Relaxed structures: Pm-3m ScF3(110) on Pnma MoO3(100)

2 cells of ScF3(110) on 3 of MoO3(100), with [001] along [001]; the film is strained by −3.0% and −3.2% in the plane and +2.8% along its normal. The learned potential PET-MAD placed the film on the substrate, for up to three pairs of terminations. DFT then relaxed up to 6 Å on each side of the interface, with the rest of the substrate held and the rest of the film rigid, and the same atoms of each slab alone.

The interface (42 F, 18 Mo, 54 O and 14 Sc atoms), relaxed in r2SCAN+rVV10:
128
Lattice="0 3.9015 0 -11.0606 0 0 0 0 53.76" pbc="T T F"
O -10.141 0.112 6.559
O -6.455 0.112 6.559
O -2.768 0.112 6.559
Mo -10.141 0.282 8.216
Mo -6.454 0.282 8.216
Mo -2.768 0.282 8.216
O -10.143 2.015 8.432
O -6.456 2.015 8.432
O -2.769 2.015 8.432
O -8.299 3.886 8.757
O -4.612 3.886 8.757
O -0.925 3.886 8.757
O -10.143 0.001 10.594
O -6.456 0.001 10.594
O -2.77 0.001 10.594
O -8.3 1.88 10.893
O -4.614 1.88 10.893
O -0.927 1.88 10.893
Mo -8.297 3.609 11.121
Mo -4.61 3.609 11.121
Mo -0.923 3.609 11.121
O -8.296 3.767 12.786
O -4.609 3.767 12.786
O -0.922 3.767 12.786
O -10.139 1.817 13.381
O -6.452 1.817 13.381
O -2.765 1.817 13.381
Mo -10.139 1.651 15.047
Mo -6.452 1.651 15.047
Mo -2.765 1.651 15.047
O -10.139 3.819 15.269
O -6.452 3.819 15.269
O -2.765 3.819 15.269
O -8.296 1.95 15.577
O -4.609 1.95 15.577
O -0.922 1.95 15.577
O -10.139 1.951 17.398
O -6.452 1.951 17.398
O -2.765 1.951 17.398
O -8.296 0.082 17.706
O -4.609 0.082 17.706
O -0.922 0.082 17.706
Mo -8.296 2.25 17.928
Mo -4.609 2.25 17.928
Mo -0.922 2.25 17.928
O -8.296 2.085 19.594
O -4.609 2.085 19.594
O -0.922 2.085 19.594
O -10.139 0.134 20.189
O -6.452 0.134 20.189
O -2.765 0.134 20.189
Mo -10.129 0.3 21.853
Mo -6.464 0.299 21.853
Mo -2.77 0.32 21.852
O -2.762 2.047 22.045
O -10.142 2.03 22.072
O -6.457 2.028 22.071
O -4.615 0.012 22.382
O -0.917 0.015 22.406
O -8.301 3.895 22.382
O -2.766 0.014 24.107
O -6.433 3.874 24.225
O -10.16 3.887 24.252
O -8.312 1.849 24.495
O -4.544 1.887 24.48
O -0.965 1.899 24.511
Mo -4.593 3.602 24.711
Mo -0.939 3.619 24.694
Mo -8.291 3.563 24.799
F -6.336 1.695 26.447
O -8.267 3.663 26.449
O -4.386 3.808 26.374
O -1.167 3.864 26.36
F -10.229 1.623 26.688
Sc -0.163 1.098 28.212
Sc -5.841 1.19 28.197
F -0.208 3.059 28.632
F -5.79 3.15 28.559
F -7.449 1.184 29.304
F -1.895 1.159 29.259
F -4.467 1.22 29.677
F -10.04 1.1 29.797
Sc -8.487 1.157 31.034
Sc -2.95 1.172 30.984
F -8.305 3.108 31.023
F -2.81 3.122 31.022
F -9.852 1.161 32.469
F -7.087 1.161 32.469
F -4.322 1.161 32.469
F -1.557 1.161 32.469
Sc -5.704 1.161 33.933
Sc -0.174 1.161 33.933
F -5.704 3.111 33.933
F -0.174 3.111 33.933
F -9.852 1.161 35.398
F -7.087 1.161 35.398
F -4.322 1.161 35.398
F -1.557 1.161 35.398
Sc -8.47 1.161 36.862
Sc -2.939 1.161 36.862
F -8.47 3.111 36.862
F -2.939 3.111 36.862
F -9.852 1.161 38.327
F -7.087 1.161 38.327
F -4.322 1.161 38.327
F -1.557 1.161 38.327
Sc -5.704 1.161 39.791
Sc -0.174 1.161 39.791
F -5.704 3.111 39.791
F -0.174 3.111 39.791
F -9.852 1.161 41.256
F -7.087 1.161 41.256
F -4.322 1.161 41.256
F -1.557 1.161 41.256
Sc -8.459 1.16 42.715
Sc -2.928 1.16 42.715
F -8.531 3.111 42.714
F -3.001 3.111 42.714
F -9.931 1.164 44.131
F -4.4 1.164 44.131
F -7.164 1.163 44.218
F -1.633 1.163 44.218
Sc -5.642 1.164 45.643
Sc -0.112 1.164 45.643
F -6.126 3.114 45.869
F -0.596 3.114 45.869
F -9.966 1.167 47.031
F -4.436 1.167 47.031

The strained slab of Pm-3m ScF3(110) alone (42 F and 14 Sc atoms), relaxed in r2SCAN+rVV10:
56
Lattice="0 3.9015 0 -11.0606 0 0 0 0 33.6" pbc="T T F"
F -9.929 1.098 6.705
F -4.383 1.098 6.718
F -6.145 3.048 7.792
F -0.617 3.048 7.797
Sc -5.674 1.097 8.022
Sc -0.147 1.097 8.021
F -7.215 1.097 9.417
F -1.687 1.097 9.417
F -10.001 1.097 9.571
F -4.474 1.097 9.577
Sc -8.489 1.096 10.941
Sc -2.959 1.096 10.942
F -8.535 3.047 10.94
F -3.003 3.047 10.942
F -9.876 1.096 12.402
F -7.111 1.096 12.402
F -4.346 1.096 12.402
F -1.581 1.096 12.402
Sc -5.729 1.096 13.867
Sc -0.198 1.096 13.867
F -5.729 3.046 13.867
F -0.198 3.046 13.867
F -9.876 1.096 15.331
F -7.111 1.096 15.331
F -4.346 1.096 15.331
F -1.581 1.096 15.331
Sc -8.494 1.096 16.796
Sc -2.963 1.096 16.796
F -8.494 3.046 16.796
F -2.963 3.046 16.796
F -9.876 1.096 18.261
F -7.111 1.096 18.261
F -4.346 1.096 18.261
F -1.581 1.096 18.261
Sc -5.729 1.096 19.725
Sc -0.198 1.096 19.725
F -5.729 3.046 19.725
F -0.198 3.046 19.725
F -9.876 1.096 21.19
F -7.111 1.096 21.19
F -4.346 1.096 21.19
F -1.581 1.096 21.19
Sc -8.483 1.095 22.648
Sc -2.952 1.095 22.648
F -8.555 3.046 22.648
F -3.025 3.046 22.648
F -9.955 1.099 24.065
F -4.425 1.099 24.065
F -7.188 1.098 24.152
F -1.658 1.098 24.152
Sc -5.666 1.099 25.576
Sc -0.136 1.099 25.576
F -6.15 3.049 25.802
F -0.62 3.049 25.802
F -9.99 1.102 26.965
F -4.46 1.102 26.965
